Relaxed structures from a DFT study of a free-standing (112) film of 8 cation layers cut from tetragonal (P42/nmc) ZrO2; indexed on a 3.6 × 3.6 × 5.2 Å cell, with 4 H2O taken up on each face per 37 Å² cell

They can include metastable forms, forms that only their symmetry keeps from distorting, and reference structures, such as a clean host or a free molecule. Many lattices were held, and may come from another functional. Learned potentials proposed many of the starting structures, and made any amorphous part.

A film (16 H, 40 O and 16 Zr atoms), relaxed in r2SCAN+rVV10:
72
Lattice="5.0837 0 0 0 7.2749 0 0 0 31.7" pbc="T T F"
H 3.528 0.357 6.977
H 1.548 3.994 6.977
H 0.527 0.102 7.503
H 3.739 2.388 7.494
O 3.63 3.384 7.455
H 4.55 3.74 7.503
H 1.337 6.025 7.494
O 1.446 7.021 7.454
O 3.932 0.768 7.751
O 1.143 4.404 7.751
H 0.481 1.867 8.463
H 4.597 5.505 8.463
O 1.174 1.949 9.13
O 3.902 5.588 9.128
Zr 2.641 0.341 9.453
Zr 2.437 3.979 9.453
O 3.532 2.268 9.889
O 1.545 5.905 9.888
O 3.892 0.112 11.079
O 1.186 3.749 11.08
Zr 5.01 2.144 11.286
Zr 0.069 5.782 11.287
O 1.341 0.634 11.425
O 3.736 4.274 11.424
O 3.792 2.049 12.924
O 1.286 5.687 12.925
Zr 2.523 0.406 13.108
Zr 2.555 4.043 13.108
O 1.265 2.427 13.318
O 3.815 6.066 13.318
O 1.272 0.265 14.745
O 3.807 3.902 14.744
Zr 0.013 2.285 14.945
Zr 5.066 5.922 14.945
O 3.818 0.661 15.128
O 1.262 4.298 15.128
O 1.276 2.134 16.575
O 3.803 5.771 16.575
Zr 2.554 0.508 16.758
Zr 2.524 4.146 16.758
O 3.815 2.53 16.958
O 1.264 6.168 16.957
O 3.805 0.368 18.385
O 1.273 4.006 18.384
Zr 5.066 2.39 18.595
Zr 0.013 6.027 18.594
O 1.25 0.745 18.777
O 3.829 4.383 18.778
O 3.883 2.16 20.278
O 1.195 5.798 20.277
Zr 2.468 0.65 20.415
Zr 2.611 4.287 20.416
O 1.349 2.683 20.62
O 3.728 6.32 20.622
O 0.991 0.527 21.813
O 4.088 4.164 21.813
Zr 0.099 2.453 22.248
Zr 4.98 6.091 22.247
O 3.718 0.845 22.573
O 1.363 4.483 22.57
H 3.023 0.929 23.238
H 2.056 4.566 23.237
O 1.395 2.029 23.949
O 3.688 5.664 23.95
H 1.199 0.409 24.206
H 3.072 2.694 24.199
O 3.992 3.05 24.247
H 3.883 4.046 24.207
H 2.01 6.331 24.198
O 1.091 6.688 24.246
H 0.99 2.44 24.723
H 4.092 6.077 24.723

A film (16 H, 40 O and 16 Zr atoms), relaxed in r2SCAN+rVV10:
72
Lattice="5.0837 0 0 0 7.2749 0 0 0 32" pbc="T T F"
H 2.149 7.172 7.017
H 1.531 3.922 7.231
H 4.544 0.249 7.632
H 3.747 2.383 7.726
O 3.626 3.381 7.708
H 1.388 5.924 7.69
O 1.463 6.937 7.655
H 4.544 3.738 7.765
O 3.858 0.808 8.019
O 1.139 4.392 7.977
H 4.597 5.495 8.721
H 0.399 1.706 8.754
O 1.121 1.894 9.378
O 3.884 5.596 9.364
Zr 2.62 0.336 9.692
Zr 2.422 3.985 9.702
O 1.506 5.917 10.099
O 3.467 2.279 10.172
O 3.848 0.108 11.331
O 1.13 3.762 11.292
Zr 4.991 2.139 11.526
Zr 0.056 5.792 11.533
O 1.288 0.606 11.698
O 3.687 4.306 11.664
O 3.777 2.057 13.17
O 1.269 5.675 13.174
Zr 2.515 0.41 13.349
Zr 2.553 4.049 13.367
O 1.249 2.442 13.551
O 3.802 6.072 13.577
O 1.269 0.272 14.989
O 3.807 3.906 14.996
Zr 0.017 2.289 15.194
Zr 5.065 5.929 15.194
O 3.819 0.67 15.382
O 1.262 4.303 15.384
O 1.278 2.138 16.825
O 3.804 5.777 16.827
Zr 2.56 0.515 17.012
Zr 2.527 4.153 17.012
O 3.817 2.538 17.215
O 1.265 6.178 17.21
O 3.81 0.374 18.64
O 1.277 4.012 18.639
Zr 5.069 2.397 18.849
Zr 0.02 6.035 18.851
O 1.256 0.755 19.035
O 3.834 4.392 19.036
O 3.892 2.167 20.535
O 1.205 5.808 20.532
Zr 2.474 0.658 20.672
Zr 2.62 4.296 20.675
O 1.36 2.691 20.882
O 3.738 6.33 20.882
O 1.002 0.535 22.075
O 4.097 4.172 22.073
Zr 0.109 2.462 22.509
Zr 4.987 6.101 22.509
O 3.729 0.854 22.834
O 1.371 4.495 22.83
H 3.032 0.939 23.497
H 2.067 4.579 23.495
O 1.407 2.039 24.209
O 3.694 5.672 24.21
H 1.207 0.419 24.468
H 3.084 2.702 24.459
O 4.003 3.059 24.507
H 3.893 4.055 24.467
H 2.014 6.341 24.461
O 1.095 6.699 24.51
H 1.004 2.452 24.982
H 4.096 6.087 24.983

A film (16 H, 40 O and 16 Zr atoms), relaxed in r2SCAN+rVV10:
72
Lattice="5.0837 0 0 0 7.2749 0 0 0 31.9" pbc="T T F"
O 0.32 6.251 7.015
H 1.686 3.337 7.114
H 0.747 5.382 7.142
H 3.548 0.219 7.218
H 1.024 6.893 7.206
O 2.905 0.736 7.721
H 3.581 2.396 7.686
O 3.779 3.365 7.788
H 4.79 3.479 7.805
O 1.22 3.651 7.897
H 4.526 5.932 8.462
H 0.675 1.911 8.668
O 3.938 5.784 9.246
O 0.659 1.216 9.346
Zr 2.558 4.067 9.558
Zr 2.605 0.291 9.725
O 1.473 5.864 9.713
O 3.229 2.236 10.223
O 0.764 3.684 10.639
Zr 0.09 5.697 11.209
Zr 0.006 1.961 11.333
O 3.856 0.068 11.447
O 3.363 4.582 11.51
O 1.303 0.322 11.586
O 3.855 2.242 13.002
O 0.817 5.165 13.017
Zr 2.587 0.549 13.244
O 1.312 2.422 13.152
Zr 2.623 4.074 13.357
O 3.339 6.031 13.87
O 0.784 0.247 14.364
Zr 0.07 2.21 14.872
Zr 0.067 5.731 14.993
O 3.878 3.885 15.091
O 3.319 1.127 15.206
O 1.341 4.042 15.241
O 0.777 1.671 16.695
O 3.882 6.031 16.66
O 1.337 6.188 16.811
Zr 2.61 4.343 16.908
Zr 2.612 0.588 17.03
O 3.326 2.551 17.538
O 0.8 4.042 18.033
Zr 0.082 5.998 18.545
Zr 0.045 2.251 18.658
O 3.853 0.375 18.75
O 1.313 0.556 18.898
O 3.361 4.906 18.885
O 3.843 2.472 20.315
O 0.824 5.49 20.392
O 1.314 2.728 20.456
Zr 2.548 0.831 20.569
Zr 2.633 4.371 20.692
O 3.307 6.385 21.264
O 0.688 0.559 21.679
Zr 0.063 2.503 22.177
O 4.016 4.205 22.188
Zr 0.018 6.002 22.343
O 3.2 1.577 22.555
O 1.398 4.284 22.655
H 3.218 0.882 23.233
H 1.987 4.134 23.438
O 3.765 6.414 24.006
H 2.251 6.588 24.097
O 1.24 6.703 24.113
H 1.041 0.396 24.215
O 0.363 2.058 24.181
H 1.009 2.573 24.683
H 3.573 3.169 24.694
H 3.294 4.679 24.759
H 4.23 6.728 24.789
O 2.868 3.81 24.885
